Relaxed structures: amorphous SiO2/HfO2 with an oxide layer of 75% Ti and 25% U

Each slab has the added oxide between SiO2 below and HfO2 above. Learned potentials melted, quenched and relaxed it. DFT then relaxed only its middle, for up to 12 steps.

A slab (Hf24O114Si24Ti6U2), relaxed in r2SCAN:
170
Lattice="10.5 0 0 0 10.5 0 0 0 29" pbc="T T F"
O 3.56 4.599 5.062
O 1.228 3.155 5.265
O 6.222 5.467 5.316
O 5.62 2.829 5.388
O 1.014 5.761 5.415
O 0.452 0.403 5.659
Si 5.069 4.354 5.708
Si 2.032 4.522 5.714
O 8.871 6.285 5.73
O 6.392 0.08 5.773
O 6.923 8.059 5.837
O 0.21 8.219 5.92
Si 7.275 6.494 6.071
Si 0.953 1.858 6.226
Si 10.4 6.647 6.216
Si 6.131 1.59 6.34
Si 10.399 9.663 6.592
Si 7.186 9.444 6.652
O 2.431 1.623 6.835
O 8.786 9.761 6.763
O 7.603 1.926 6.899
O 10.278 2.245 7.28
O 4.848 4.446 7.315
O 2.263 4.556 7.326
O 5.017 1.381 7.494
O 8.531 4.134 7.655
O 7.056 6.276 7.663
Si 8.781 2.547 7.787
O 0.083 6.417 7.826
Si 3.51 1.493 8.027
O 0.661 9.747 8.038
O 6.623 9.384 8.187
Si 3.548 4.322 8.284
Si 7.683 5.137 8.594
O 3.064 0.186 8.837
O 3.448 2.837 8.932
Si 1.683 9.941 9.224
O 8.693 2.115 9.383
O 6.547 4.323 9.383
Si 10.128 6.609 9.355
O 3.64 5.298 9.559
O 8.757 5.775 9.585
O 9.697 8.14 9.695
Si 6.17 9.184 9.745
O 2.119 8.484 9.763
O 4.706 8.503 9.818
O 0.988 0.408 10.296
O 0.665 6.125 10.519
O 7.198 8.185 10.502
O 5.965 0.035 10.638
Si 3.403 8.367 10.747
Si 8.756 2.409 10.991
Si 6.538 4.106 10.984
Si 8.736 8.244 11.024
Si 3.983 5.502 11.127
O 8.119 3.869 11.331
O 5.729 2.807 11.483
O 5.58 5.347 11.463
O 3.522 6.973 11.521
O 10.244 2.24 11.591
Si 0.931 1.136 11.71
O 9.005 9.59 11.807
O 7.928 1.414 11.976
O 9.181 6.98 11.985
O 3.062 9.424 11.954
Ti 6.144 1.045 12.149
O 2.153 2.103 12.144
Si 0.235 6.476 12.082
O 3.278 4.543 12.225
O 1.083 7.752 12.657
O 0.787 10.453 12.846
O 0.461 5.07 12.897
Si 1.817 9.152 13.011
Ti 1.822 3.599 13.12
O 5.072 1.716 13.626
O 6.701 4.515 13.588
Hf 8.777 10.259 13.678
O 6.758 10.476 13.687
U 5.068 3.85 13.909
O 0.659 3.036 14.418
O 3.174 3.409 14.519
O 2.382 9.207 14.486
O 9.427 1.202 14.763
O 9.28 6.146 14.751
O 9.457 8.814 14.761
Ti 10.234 4.703 14.988
O 1.577 5.722 15.084
O 4.532 5.357 15.437
O 6.923 7.359 15.373
Hf 5.955 0.861 15.469
O 6.117 2.956 15.546
O 8.783 3.646 15.732
O 4.215 0.124 15.831
Ti 8.704 7.534 15.754
O 4.279 8.009 15.837
Si 3.296 9.287 15.828
Hf 10.337 2.024 16.278
Ti 5.531 6.785 16.273
O 7.294 10.129 16.276
U 2.501 4.828 16.465
O 0.476 4.129 16.679
Ti 7.406 3.494 16.98
O 6.477 5.103 17.128
O 2.299 9.305 17.074
O 9.922 10.496 17.236
O 9.241 7.151 17.436
O 1.522 1.661 17.524
O 6.514 1.822 17.536
O 2.528 6.415 17.699
O 8.979 2.176 17.781
O 3.033 3.749 17.917
Hf 7.936 0.142 18.077
O 5.725 7.284 18.098
Hf 1.04 10.248 18.241
O 5.936 10.283 18.844
O 7.765 4.033 18.965
Hf 6.056 5.4 19.128
O 8.236 9.07 19.249
O 5.135 3.691 19.255
O 0.664 8.622 19.29
Hf 2.12 2.492 19.406
Hf 9.391 7.465 19.411
Hf 5.709 1.856 19.468
Hf 2.329 7.323 19.483
Hf 9.251 2.93 19.645
O 0.56 3.655 19.607
Hf 5.478 8.557 19.63
O 3.61 8.897 19.565
O 0.716 1.027 19.912
O 3.851 1.319 19.938
O 7.727 1.351 19.966
O 0.58 6.318 20.036
O 4.237 6.32 20.001
O 7.603 6.413 20.018
O 2.33 2.35 21.624
O 5.833 2.354 21.621
O 9.324 2.357 21.625
O 2.346 7.599 21.617
O 5.84 7.603 21.617
O 9.332 7.604 21.623
O 2.339 5.072 21.817
O 5.839 5.074 21.819
O 9.338 5.078 21.827
O 2.335 10.324 21.813
O 5.839 10.327 21.812
O 9.337 10.326 21.815
Hf 0.586 0.94 22.106
Hf 4.087 0.941 22.102
Hf 7.587 0.946 22.104
Hf 0.591 6.188 22.107
Hf 4.09 6.19 22.103
Hf 7.587 6.194 22.109
Hf 2.336 3.604 23.209
Hf 5.835 3.604 23.209
Hf 9.334 3.605 23.213
Hf 2.341 8.852 23.202
Hf 5.84 8.855 23.201
Hf 9.338 8.857 23.207
O 0.58 2.308 23.579
O 4.086 2.31 23.576
O 7.58 2.312 23.582
O 0.59 4.75 23.639
O 4.085 4.753 23.635
O 7.585 4.755 23.639
O 0.596 7.558 23.573
O 4.094 7.561 23.575
O 7.584 7.563 23.581
O 0.588 9.999 23.632
O 4.088 10.003 23.627
O 7.59 10.006 23.629

A slab (Hf24O114Si24Ti6U2), relaxed in r2SCAN:
170
Lattice="10.5 0 0 0 10.5 0 0 0 29" pbc="T T F"
O 8.038 7.598 5.104
O 9.515 9.741 5.127
O 1.297 8.131 5.19
O 1.614 5.299 5.307
O 1.598 0.231 5.354
O 8.597 4.931 5.49
O 2.584 2.646 5.604
O 6.602 9.758 5.583
Si 8.099 9.102 5.734
Si 0.568 9.525 5.687
Si 1.216 6.733 6.03
O 4.185 0.449 6.065
O 0.085 3.268 6.102
Si 1.607 3.85 6.112
Si 8.619 6.443 6.068
Si 2.69 1.112 6.187
O 10.165 6.702 6.47
Si 9.147 3.828 6.565
O 7.977 2.748 6.731
Si 5.559 10.349 6.723
O 8.351 9.051 7.346
O 0.426 9.484 7.313
O 7.773 6.522 7.441
O 2.138 6.81 7.365
O 6.371 1.012 7.47
O 2.039 4.202 7.63
O 2.243 1.185 7.756
O 9.152 0.88 7.931
Si 7.746 1.691 7.927
O 5.19 9.317 7.955
O 9.245 4.48 8.073
Si 9.56 9.828 8.101
Si 2.451 5.575 8.378
Si 8.066 5.465 8.621
O 4.051 5.562 8.623
O 6.657 4.666 8.7
Si 2.05 10.456 9.056
O 7.821 2.447 9.32
Si 5.227 4.805 9.474
O 1.615 8.773 9.515
Si 5.053 9.947 9.547
O 3.527 10.412 9.644
O 1.616 5.917 9.664
O 9.533 9.62 9.714
O 4.923 3.256 9.877
O 1.001 0.764 9.962
O 8.346 6.201 10.007
O 5.795 0.771 10.213
Si 1.407 7.384 10.397
O 5.429 8.751 10.583
Si 10.232 0.166 10.796
Si 8.475 2.74 10.777
O 9.391 4.087 10.913
O 5.189 5.693 10.856
Si 5.632 2.242 10.951
O 10.482 6.949 11.057
O 9.312 1.43 11.199
Si 9.371 5.744 11.183
O 2.582 7.287 11.507
O 7.055 2.795 11.577
Ti 3.948 6.243 12.059
Si 5.874 8.492 12.12
O 7.194 7.566 12.241
O 0.159 9.927 12.152
O 4.687 2.304 12.274
O 8.938 5.83 12.728
O 4.756 7.61 12.961
O 6.146 9.853 12.978
O 3.735 4.741 13.061
Si 4.462 3.346 13.514
O 0.15 3.984 13.777
Ti 8.05 7.025 13.758
O 0.583 7.565 13.934
Hf 10.477 9.515 14.07
O 8.617 8.768 14.161
O 5.861 3.741 14.274
O 3.512 2.555 14.547
Ti 6.681 9.487 14.688
O 9.803 0.681 14.899
O 6.574 7.593 14.9
O 8.106 5.364 15.133
O 2.366 0.131 15.252
O 2.824 7.219 15.289
Si 1.218 7.332 15.393
U 10.091 4.113 15.466
O 5.022 9.476 15.588
O 7.375 0.288 15.683
O 8.264 2.75 15.675
Ti 6.795 4.263 15.755
Hf 4.671 7.465 15.78
Si 8.694 1.174 15.949
U 3.697 1.098 16.034
O 0.765 2.636 16.097
O 0.648 5.985 16.138
O 0.635 8.75 16.067
O 5.456 5.594 16.256
O 5.31 2.038 16.565
O 9.226 0.992 17.486
O 9.781 4.144 17.564
O 7.219 4.375 17.704
O 2.923 2.114 17.813
O 4.443 7.622 17.791
O 4.282 0.065 18.001
O 9.654 7.425 18.015
O 1.752 7.458 18.036
O 1.252 0.372 18.123
Hf 0.65 2.338 18.127
Hf 0.456 9.034 18.141
O 6.818 7.617 18.161
O 6.658 0.369 18.334
O 1.692 4.167 18.271
Hf 5.697 5.733 18.332
Hf 0.477 5.82 18.373
O 4.946 3.76 18.467
Ti 5.474 1.947 18.588
Ti 5.648 9.191 18.665
Hf 8.325 4.026 19.428
Hf 2.874 0.447 19.491
Hf 8.323 0.624 19.457
Hf 3.206 3.763 19.525
Hf 8.309 7.527 19.518
O 9.42 9.425 19.466
O 9.532 2.353 19.562
O 4.121 5.722 19.612
Hf 3.064 7.452 19.567
O 9.455 5.653 19.738
O 6.949 2.351 19.85
O 4.332 9.108 19.924
O 1.712 9.174 19.934
O 4.307 1.907 19.98
O 1.724 2.192 20.015
O 6.946 5.707 19.971
O 1.624 5.945 20.062
O 6.974 9.191 20.056
O 2.853 0.481 21.646
O 2.851 3.981 21.648
O 2.853 7.481 21.645
O 8.103 0.48 21.65
O 8.103 3.98 21.652
O 8.105 7.479 21.651
O 0.325 0.48 21.839
O 5.575 0.481 21.843
O 0.323 3.981 21.843
O 5.573 3.979 21.842
O 0.324 7.481 21.842
O 5.577 7.479 21.841
Hf 1.439 2.232 22.129
Hf 6.691 2.231 22.135
Hf 1.438 5.732 22.129
Hf 6.69 5.729 22.133
Hf 1.44 9.231 22.127
Hf 6.691 9.23 22.132
Hf 4.103 0.479 23.232
Hf 9.356 0.479 23.233
Hf 4.102 3.978 23.233
Hf 9.353 3.98 23.236
Hf 4.103 7.479 23.229
Hf 9.354 7.48 23.235
O 2.808 2.232 23.604
O 8.059 2.232 23.61
O 2.807 5.735 23.603
O 8.058 5.732 23.608
O 2.809 9.234 23.602
O 8.059 9.233 23.608
O 0.001 2.229 23.656
O 5.25 2.229 23.659
O 0 5.731 23.657
O 5.248 5.728 23.655
O 0.002 9.231 23.655
O 5.25 9.229 23.655

A slab (Hf24O114Si24Ti6U2), relaxed in r2SCAN:
170
Lattice="10.5 0 0 0 10.5 0 0 0 29" pbc="T T F"
O 6.117 7.909 5.143
O 3.55 8.438 5.081
O 8.722 7.001 5.314
O 0.806 8.001 5.276
O 2.307 5.9 5.522
O 5.354 0.035 5.74
Si 2.321 7.546 5.703
O 6.654 5.325 5.784
Si 4.986 8.916 5.768
Si 7.18 6.887 5.873
O 6.625 2.439 6.145
Si 10.06 7.42 6.18
O 7.717 10.283 6.609
Si 6.469 0.862 6.665
O 0.992 3.598 6.716
Si 6.401 3.985 6.726
Si 1.484 5.181 6.771
O 0.138 6.085 6.941
O 9.618 8.591 7.232
O 4.889 4.062 7.296
O 2.421 7.739 7.318
O 7.299 7.582 7.359
O 4.834 8.659 7.374
Si 8.091 9.01 7.596
O 7.447 4.266 7.925
O 2.571 5.163 7.997
Si 1.266 2.675 8.051
O 0.709 1.144 8.164
O 2.889 2.609 8.242
Si 3.432 8.661 8.168
O 2.777 10.134 8.161
O 6.251 1.048 8.29
Si 3.678 4.028 8.362
Si 1.581 0.133 9.096
O 7.825 9.574 9.068
O 0.647 3.555 9.269
Si 7.856 5.004 9.283
O 8.998 5.971 9.472
Si 6.522 10.463 9.485
O 3.072 8.085 9.708
O 0.785 9.372 9.715
O 4.262 4.414 9.837
O 5.356 9.346 9.834
O 2.274 0.849 10.373
O 6.816 4.535 10.407
O 5.449 6.721 10.594
Si 1.69 8.321 10.592
Si 5.348 5.106 10.829
O 6.811 0.696 10.887
Si 0.487 3.438 10.859
O 0.832 7.014 10.927
O 9.848 2.256 11.003
Si 5.585 8.259 11.06
O 1.898 3.03 11.598
O 10.42 4.7 11.614
O 7.025 8.668 11.694
Si 2.23 1.459 11.854
O 9.006 10.327 11.924
O 2.024 8.991 12.047
Si 7.383 10.209 12.087
Si 9.756 1.211 12.212
Si 0.203 6.183 12.167
O 4.6 8.559 12.305
O 5.085 4.74 12.373
O 0.839 0.974 12.636
O 3.452 1.006 12.798
O 9.325 6.683 12.832
Ti 3.3 9.157 13.322
O 1.306 6.131 13.363
O 6.784 0.224 13.481
O 9.116 1.781 13.583
Si 5.92 4.403 13.748
O 7.279 5.276 13.706
O 6.035 2.741 13.79
Si 8.54 6.214 14.182
Ti 4.657 1.411 14.447
O 0.542 9.697 14.51
O 3.195 7.827 14.602
Ti 7.52 1.554 14.79
O 3.927 10.173 14.86
Ti 1.865 6.555 15.022
O 8.175 7.547 15.014
U 0.292 0.886 15.064
O 5.093 4.814 15.071
O 9.461 5.288 15.151
O 3.642 2.457 15.352
O 0.175 2.632 15.608
O 8.626 0.23 15.668
O 7.881 3.011 15.752
O 5.974 1.063 15.878
O 2.341 5.064 15.916
O 0.684 7.362 16.123
O 5.932 8.486 16.235
Ti 4.235 8.892 16.289
Hf 7.959 8.934 16.389
Hf 3.981 4.17 16.517
O 1.343 0.368 16.704
Hf 9.139 4.165 16.709
O 2.987 7.858 17.253
O 4.316 10.099 17.713
O 9.44 8.709 17.78
O 4.973 5.338 17.924
Hf 5.961 0.903 18.032
O 4.941 2.814 17.953
O 7.809 5.152 17.964
O 10.295 5.589 17.989
O 10.157 2.814 18.113
U 1.082 7.643 18.143
O 7.261 9.878 18.144
O 2.358 2.707 18.259
O 7.347 2.487 18.415
O 2.32 5.82 18.529
Hf 1.214 0.96 18.578
Ti 6.291 4.144 18.723
O 1.791 9.523 18.816
Hf 1.096 4.237 18.891
O 10.016 0.616 19.518
O 4.941 7.83 19.61
Hf 8.638 9.453 19.638
Hf 8.922 5.888 19.713
Hf 3.735 9.384 19.705
O 4.941 0.808 19.779
Hf 8.852 2.396 19.794
Hf 3.813 2.544 19.83
Hf 3.951 6.123 19.759
O 10.408 7.45 19.758
O 5.063 4.237 20.144
O 2.426 0.945 20.223
O 7.617 4.246 20.246
O 10.138 4.219 20.232
O 7.851 7.635 20.171
O 2.538 7.672 20.247
O 7.695 0.709 20.301
O 2.486 4.143 20.346
O 3.624 2.474 21.9
O 8.873 2.472 21.898
O 3.625 5.963 21.898
O 8.874 5.969 21.898
O 3.627 9.464 21.894
O 8.88 9.466 21.898
O 1.094 2.467 22.089
O 6.345 2.469 22.092
O 1.095 5.966 22.089
O 6.346 5.966 22.095
O 1.1 9.467 22.097
O 6.351 9.465 22.087
Hf 2.211 0.718 22.379
Hf 7.463 0.719 22.375
Hf 2.215 4.218 22.381
Hf 7.463 4.218 22.381
Hf 2.215 7.716 22.376
Hf 7.466 7.716 22.38
Hf 4.877 2.467 23.485
Hf 10.126 2.467 23.483
Hf 4.877 5.965 23.486
Hf 10.128 5.966 23.484
Hf 4.879 9.464 23.478
Hf 10.127 9.466 23.485
O 3.58 0.719 23.85
O 3.584 7.717 23.849
O 0.77 0.718 23.908
O 6.021 0.714 23.9
O 8.828 0.721 23.851
O 0.775 4.214 23.907
O 3.581 4.224 23.859
O 6.025 4.213 23.91
O 8.832 4.224 23.856
O 0.776 7.714 23.906
O 6.026 7.718 23.907
O 8.834 7.719 23.855

A slab (Hf24O114Si24Ti6U2), relaxed in r2SCAN:
170
Lattice="10.5 0 0 0 10.5 0 0 0 29" pbc="T T F"
O 10.174 3.996 5.138
O 0.719 6.55 5.205
O 10.313 9.225 5.298
O 7.575 3.194 5.439
O 9.475 1.37 5.529
O 2.319 4.42 5.516
O 6.128 1.006 5.615
Si 9.132 2.937 5.846
O 4.923 3.544 5.79
Si 0.816 5 5.77
Si 0.765 8.012 5.909
O 2.261 8.677 5.969
Si 6.217 2.586 6.117
O 4.152 6.164 6.058
Si 10.264 0.127 6.183
O 5.412 8.695 6.192
Si 3.755 4.588 6.289
O 3.888 0.28 6.369
O 1.303 0.606 6.399
Si 5.433 10.312 6.51
Si 2.505 10.096 6.771
Si 4.936 7.294 6.935
O 0.504 5.069 7.368
O 6.242 6.45 7.382
O 9.269 3.171 7.45
O 0.287 7.834 7.454
O 9.679 10.195 7.645
O 6.409 2.52 7.742
O 8.171 8.088 7.803
O 3.454 4.271 7.853
O 6.099 10.469 7.993
Si 9.75 4.507 8.235
O 4.032 7.667 8.239
Si 9.619 8.668 8.203
O 8.523 5.543 8.361
Si 7.463 6.754 8.375
O 2.544 9.824 8.364
Si 6.594 1.3 8.803
O 8.141 1.095 9.194
Si 3.333 8.717 9.264
Si 3.412 4.407 9.427
O 10.096 4.044 9.77
O 9.722 8.568 9.822
O 7.03 6.938 9.907
O 2.126 5.229 9.965
O 4.737 5.215 9.973
O 5.849 1.788 10.142
O 3.474 2.927 10.099
O 4.266 9.644 10.221
O 2.477 7.799 10.272
Si 8.843 1.049 10.639
O 10.458 0.76 10.69
Si 4.69 2.435 11.066
Si 2.207 6.415 11.08
O 8.575 2.471 11.34
Si 9.419 3.87 11.253
Si 9.146 8.858 11.319
O 8.335 5.054 11.403
Si 7.492 6.41 11.368
O 8.227 10.202 11.351
Si 4.863 5.283 11.607
Si 3.808 10.208 11.68
O 2.199 10.272 11.728
O 0.879 6.637 11.937
Si 0.687 0.153 12.03
O 4.263 1.228 12.022
O 5.079 3.711 12.017
O 8.427 7.582 11.963
O 3.454 5.955 12.096
O 6.099 6.156 12.154
O 10.432 9.18 12.311
O 10.443 3.803 12.52
O 4.511 9.286 12.774
O 0.394 1.104 13.274
Ti 0.69 7.501 13.605
Ti 0.194 2.771 14.036
O 7.229 8.96 13.957
O 2.037 8.458 14.198
Ti 5.594 9.778 14.173
O 2.219 2.605 14.345
O 1.31 5.817 14.417
O 6.538 0.821 14.745
O 9.116 2.508 14.804
O 9.846 7.674 14.785
O 3.937 0.306 15.194
O 5.105 8.593 15.4
U 2.571 4.899 15.532
Ti 2.79 1.591 15.725
Ti 7.652 1.757 15.723
U 8.216 8.677 15.737
O 8.996 10.381 15.724
O 3.296 6.696 15.751
Hf 3.112 8.913 15.823
O 0.779 3.717 15.918
O 1.621 0.052 16.015
O 6.649 3.195 16.1
O 7.335 7.083 16.141
O 3.704 3.399 16.304
O 1.829 8.494 17.529
O 7.306 1.087 17.557
O 1.959 1.876 17.592
O 1.783 5.359 17.621
Hf 5.657 3.64 17.735
O 4.478 5.407 17.734
O 9.724 8.657 17.696
Hf 0.6 0.057 17.759
O 9.902 1.766 17.76
O 6.89 5.296 17.819
O 4.423 8.966 17.774
O 6.941 8.968 17.78
O 4.778 1.592 17.928
O 9.771 5.293 17.884
Hf 5.882 7.045 17.941
Hf 0.511 3.535 17.985
Hf 0.491 6.978 18.18
Ti 5.836 0.011 18.362
Hf 8.419 1.688 19.233
O 7.189 3.315 19.175
Hf 3.215 1.795 19.251
Hf 8.287 5.158 19.25
Hf 3.159 5.277 19.271
Hf 3.112 8.74 19.285
Hf 8.377 8.805 19.326
O 1.965 10.491 19.252
O 1.954 3.554 19.435
O 7.245 7.062 19.443
O 1.937 6.991 19.589
O 9.716 10.458 19.648
O 7.096 0.02 19.746
O 9.682 3.472 19.702
O 4.459 3.554 19.657
O 4.522 7.072 19.669
O 9.739 7.088 19.762
O 4.462 10.484 19.787
O 3.332 1.772 21.388
O 8.582 1.774 21.393
O 3.323 5.258 21.391
O 8.573 5.258 21.393
O 3.33 8.762 21.39
O 8.582 8.761 21.391
O 0.606 1.763 21.583
O 5.857 1.767 21.585
O 0.6 5.26 21.587
O 5.849 5.266 21.592
O 0.606 8.758 21.579
O 5.852 8.763 21.587
Hf 4.742 0.016 21.875
Hf 9.993 0.011 21.873
Hf 4.736 3.514 21.878
Hf 9.983 3.51 21.879
Hf 4.736 7.013 21.878
Hf 9.988 7.009 21.875
Hf 2.073 1.763 22.971
Hf 7.324 1.766 22.975
Hf 2.068 5.258 22.975
Hf 7.32 5.263 22.979
Hf 2.072 8.759 22.971
Hf 7.322 8.763 22.973
O 3.364 0.015 23.339
O 8.616 0.015 23.34
O 3.36 3.512 23.349
O 3.36 7.011 23.346
O 8.612 7.011 23.344
O 0.925 0.009 23.398
O 6.176 0.014 23.401
O 0.918 3.51 23.405
O 6.169 3.514 23.407
O 8.61 3.514 23.354
O 0.921 7.011 23.403
O 6.171 7.018 23.408

A slab (Hf24O114Si24Ti6U2), relaxed in r2SCAN:
170
Lattice="10.5 0 0 0 10.5 0 0 0 29" pbc="T T F"
O 3.506 0.895 5.023
O 6.03 0.002 5.15
O 0.724 1.404 5.173
O 8.492 1.073 5.251
O 3.828 8.836 5.462
Si 4.524 10.298 5.686
Si 2.151 1.126 5.906
Si 9.848 1.529 6.03
O 1.508 7.546 6.023
Si 7.138 0.727 6.096
O 4.62 3.964 6.135
O 7.426 4.479 6.079
O 1.972 4.996 6.232
O 9.909 5.659 6.313
O 9.697 3.078 6.437
Si 2.565 8.672 6.506
O 1.912 10.171 6.628
O 6.497 2.115 6.666
Si 6.124 3.7 6.738
Si 0.924 6.165 6.697
O 2.488 2.455 6.802
Si 3.104 3.962 6.802
Si 8.919 4.444 6.785
O 4.598 0.019 7.324
O 9.974 0.565 7.343
O 7.571 10.186 7.279
O 3.237 8.404 7.98
Si 8.942 10.105 8.161
O 6.092 4.233 8.281
O 3.309 4.565 8.267
O 0.801 6.593 8.266
O 8.658 4.427 8.403
O 9.435 8.549 8.396
Si 4.135 9.627 8.609
Si 0.109 7.763 9.154
Si 7.349 3.938 9.287
O 5.469 8.972 9.252
O 8.75 0.208 9.639
O 1.065 8.983 9.587
O 7.352 2.374 9.75
O 3.254 10.41 9.716
Si 3.104 4.902 9.836
O 1.508 4.71 10.059
O 3.666 6.381 10.251
O 9.966 7.075 10.46
Si 7.751 1.04 10.593
Si 2.088 9.678 10.601
O 7.176 4.77 10.674
O 7.665 8.303 10.744
Si 6.215 9.01 10.691
O 3.8 3.903 10.927
O 6.469 0.098 10.986
O 9.607 4.266 11.152
Si 0.694 4.33 11.391
Si 3.833 7.365 11.546
Si 8.899 7.635 11.537
O 2.72 8.519 11.504
O 1.387 0.199 11.627
O 5.266 8.127 11.672
Si 8.27 4.827 11.875
O 8.508 1.377 11.978
O 1.167 2.903 11.95
O 8.361 6.353 12.383
Si 3.913 3.415 12.462
O 0.977 5.541 12.455
O 3.574 1.835 12.583
O 9.63 8.564 12.632
Ti 1.803 1.422 12.864
O 3.51 6.582 12.916
O 5.387 3.812 13.004
O 8.102 3.945 13.232
O 2.928 4.063 13.637
Hf 8.73 2.146 13.723
Ti 2.082 5.897 13.811
O 0.207 1.761 14.05
O 6.871 1.88 14.453
O 2.257 0.454 14.584
Hf 9.518 8.414 14.579
Ti 5.997 3.5 14.661
O 7.954 9.563 14.687
O 1.046 4.467 14.943
O 0.681 6.91 14.924
O 3.375 5.787 15.446
O 8.49 6.852 15.484
O 3.295 8.37 15.524
O 0.179 9.73 15.521
O 5.047 0.1 15.616
O 6.705 4.893 15.589
Ti 0.451 0.976 15.736
O 4.549 3.14 15.727
Ti 2.793 3.829 15.705
O 8.998 1.38 15.835
Ti 3.381 10.158 15.806
Hf 7.014 0.258 15.907
O 5.654 7.232 15.915
O 9.219 3.997 16.042
Si 7.037 6.382 16.153
Si 4.048 7.071 16.182
O 1.954 2.26 16.309
U 10.463 5.46 16.316
O 6.868 2.117 17.055
O 2.008 4.592 17.26
O 0.091 1.537 17.739
Hf 8.787 2.625 17.668
O 7.38 6.406 17.71
O 7.159 9.895 17.651
O 3.085 10.034 17.729
O 0.417 6.758 17.784
O 3.564 7.137 17.754
O 4.717 4.839 17.853
O 0.268 9.376 18.198
U 5.472 3.091 18.312
O 3.567 2.21 18.448
Hf 1.596 2.825 18.389
O 10.233 4.094 18.397
Hf 1.914 8.357 18.397
O 7.462 3.895 18.771
O 8.627 1.355 19.292
Hf 10.387 0.207 19.535
O 5.684 1.45 19.451
Hf 7.107 10.339 19.548
Hf 3.609 0.376 19.612
Hf 3.845 5.811 19.554
Hf 7.135 5.784 19.558
Hf 0.359 5.65 19.666
O 1.651 1.353 19.798
O 2.006 6.828 19.804
O 5.429 6.797 19.911
O 1.867 4.188 20.009
O 8.992 6.176 19.986
O 5.2 4.167 20.131
O 2.135 9.397 20.081
O 8.828 9.421 20.148
O 5.247 9.592 20.065
O 0.123 0.085 21.734
O 3.619 0.082 21.738
O 7.122 0.083 21.74
O 0.125 5.333 21.73
O 3.61 5.334 21.731
O 7.114 5.333 21.726
O 0.124 2.807 21.933
O 3.621 2.807 21.931
O 7.126 2.808 21.928
O 0.118 8.059 21.926
O 3.617 8.058 21.932
O 7.119 8.057 21.923
Hf 1.872 3.924 22.219
Hf 5.372 3.923 22.212
Hf 8.875 3.922 22.215
Hf 1.868 9.175 22.219
Hf 5.369 9.175 22.222
Hf 8.87 9.175 22.218
Hf 0.124 1.336 23.322
Hf 3.623 1.338 23.322
Hf 7.124 1.34 23.322
Hf 0.118 6.589 23.316
Hf 3.615 6.585 23.316
Hf 7.117 6.588 23.311
O 1.87 0.044 23.694
O 5.372 0.045 23.695
O 8.877 0.044 23.692
O 1.875 2.487 23.749
O 5.375 2.487 23.742
O 8.873 2.488 23.749
O 1.868 5.295 23.692
O 5.365 5.294 23.681
O 8.868 5.297 23.682
O 1.864 7.737 23.745
O 5.37 7.735 23.744
O 8.865 7.737 23.743
